Relaxed crystal structures

ZnWO4 (P2/c), relaxed in HSE06+D3:
{"group": "P2/c", "cell": {"a": 4.658, "b": 5.686, "c": 4.889, "beta": 90.55}, "sites": [["Zn", "2e", 0, 0.1801, 0.25], ["W", "2f", 0.5, 0.6827, 0.25], ["O", "4g", 0.2448, 0.124, 0.5984], ["O", "4g", 0.284, 0.3949, 0.0633]]}

ZnWN2 (P63/mmc), relaxed in HSE06+D3:
{"group": "P6_3/mmc", "cell": {"a": 2.872, "c": 10.631}, "sites": [["Zn", "2a", 0, 0, 0], ["W", "2c", "1/3", "2/3", 0.25], ["N", "4f", "1/3", "2/3", 0.6294]]}

ZnWN2 (P63mc), relaxed in HSE06+D3:
{"group": "P6_3mc", "cell": {"a": 2.894, "c": 11.222}, "sites": [["W", "2a", 0, 0, 0.25], ["N", "2b", "1/3", "2/3", 0.1327], ["N", "2b", "1/3", "2/3", 0.3575], ["Zn", "2b", "1/3", "2/3", 0.5239]]}

NaBiW2O8 (I-4), relaxed in HSE06+D3:
{"group": "I-4", "cell": {"a": 5.234, "c": 11.275}, "sites": [["Na", "2a", 0, 0, 0], ["Bi", "2c", 0, 0.5, 0.25], ["W", "2b", 0, 0, 0.5], ["W", "2d", 0, 0.5, 0.75], ["O", "8g", 0.1519, 0.2376, 0.4119], ["O", "8g", 0.1586, 0.7392, 0.8346]]}

NaLaW2O8 (I-4), relaxed in HSE06+D3:
{"group": "I-4", "cell": {"a": 5.315, "c": 11.424}, "sites": [["Na", "2a", 0, 0, 0], ["La", "2c", 0, 0.5, 0.25], ["W", "2b", 0, 0, 0.5], ["W", "2d", 0, 0.5, 0.75], ["O", "8g", 0.1475, 0.2341, 0.4129], ["O", "8g", 0.1513, 0.7373, 0.834]]}
